Relaxed structures: GaAs/In0.25Al0.125Ga0.625As0.875P0.125 on GaAs(001)

Each layer is strained to the substrate's lattice, and an alloy is one quasirandom cell.

Bulk In0.25Al0.125Ga0.625As0.875P0.125, strained in its (001) plane (2 Al, 14 As, 10 Ga, 4 In and 2 P atoms), relaxed in r2SCAN+rVV10:
32
Lattice="7.9917 0 0 0 7.9917 0 0 0 11.6258" pbc="T T T"
Ga 4.014 4.019 0.723
In 7.985 3.97 0.747
In 0.037 0.023 0.791
Ga 3.98 7.964 0.759
P 2.123 7.984 2.233
As 5.89 0.005 2.252
As 2.103 4.001 2.252
As 5.899 3.991 2.271
Ga 2.064 1.941 3.608
Ga 5.942 1.985 3.647
Al 2.047 6.05 3.615
Ga 5.943 6.007 3.663
As 0 1.902 4.964
As 0.009 6.094 4.984
As 4.006 1.992 5.104
As 3.982 5.997 5.123
Ga 4.009 0.011 6.521
Al 7.964 0.009 6.509
Ga 4.007 3.983 6.517
In 7.969 3.991 6.511
As 2.003 0.08 7.887
As 2.101 3.916 7.979
As 5.968 7.982 7.981
As 5.878 4.01 8.07
Ga 2.057 1.976 9.412
Ga 5.94 1.975 9.43
In 2.088 6.018 9.463
Ga 5.884 6.022 9.483
As 0.013 1.984 10.728
As 7.896 6.007 10.821
As 3.992 1.974 10.937
P 4.074 6.012 11.028

A superlattice of the two layers (3 Al, 45 As, 39 Ga, 6 In and 3 P atoms), relaxed in r2SCAN:
96
Lattice="7.9917 0 0 0 7.9917 0 0 0 34.3926" pbc="T T T"
Ga 0.006 -0.001 0.669
Ga 0.018 3.994 0.662
Ga 3.986 3.999 0.712
Ga 3.996 7.986 0.73
As 6.012 0.001 2.106
As 1.989 3.997 2.115
As 6.01 3.994 2.087
As 1.986 7.99 2.116
Ga 1.993 1.997 3.525
Ga 6.004 2 3.514
Ga 1.992 5.994 3.527
Ga 6.005 5.99 3.512
As 0 1.999 4.938
As 4.001 1.999 4.927
As 4.002 5.992 4.926
As 7.991 5.992 4.939
Ga 0 0 6.347
Ga 4 -0.001 6.344
Ga 0.001 3.995 6.349
Ga 3.999 3.996 6.345
As 1.998 0 7.757
As 5.998 0 7.759
As 1.998 3.996 7.758
As 5.997 3.996 7.759
Ga 1.994 1.998 9.171
Ga 6 1.998 9.17
Ga 1.994 5.993 9.171
Ga 6 5.994 9.17
As 0 1.998 10.597
As 3.999 1.999 10.568
As 0 5.993 10.598
As 3.999 5.993 10.567
Ga 0 0.001 12.017
Ga 3.998 -0.001 11.97
Ga 4.001 3.996 11.976
Ga 7.988 3.995 12.02
As 2.026 0.001 13.402
As 5.967 0.001 13.408
As 2.024 3.995 13.4
As 5.969 3.996 13.423
Ga 2.042 2 14.815
Ga 5.949 1.99 14.834
Ga 2.038 5.992 14.81
Ga 5.953 6.002 14.833
As 0.009 1.986 16.137
As 0.011 6.004 16.136
As 3.986 1.996 16.319
As 3.982 5.996 16.314
In 0.008 3.995 17.744
Ga 3.989 3.997 17.748
In 0.05 0 17.782
Ga 3.95 7.99 17.757
As 5.887 7.985 19.225
As 2.092 3.998 19.281
As 5.903 4.005 19.258
P 2.114 7.991 19.251
Ga 2.052 1.94 20.626
Ga 5.946 1.984 20.625
Al 2.046 6.053 20.626
Ga 5.937 6.011 20.661
As 7.979 1.902 21.971
As 0.003 6.098 21.985
As 4.013 1.992 22.096
As 3.982 5.999 22.125
Ga 4.01 0.014 23.518
Al 7.96 0.009 23.51
Ga 4.009 3.981 23.514
In 7.965 3.994 23.513
As 2.003 0.081 24.882
As 2.103 3.917 24.978
As 5.966 7.981 24.979
As 5.875 4.011 25.072
Ga 2.059 1.974 26.41
Ga 5.938 1.972 26.426
In 2.088 6.021 26.463
Ga 5.882 6.025 26.484
As 0.011 1.981 27.72
As 7.893 6.008 27.819
As 3.994 1.967 27.937
P 4.075 6.02 28.033
Ga 4.019 4.017 29.339
In 0.033 0.026 29.412
In 7.982 3.966 29.363
Ga 3.986 7.967 29.406
As 5.907 0.013 30.903
As 2.105 4 30.853
As 5.899 3.982 30.89
P 2.108 7.985 30.862
Ga 2.051 1.952 32.221
Al 2.036 6.036 32.224
Ga 5.953 1.999 32.303
Ga 5.962 5.992 32.284
As 0.024 1.995 33.628
As 0.019 5.995 33.63
As 3.98 1.989 33.723
As 3.98 6 33.705
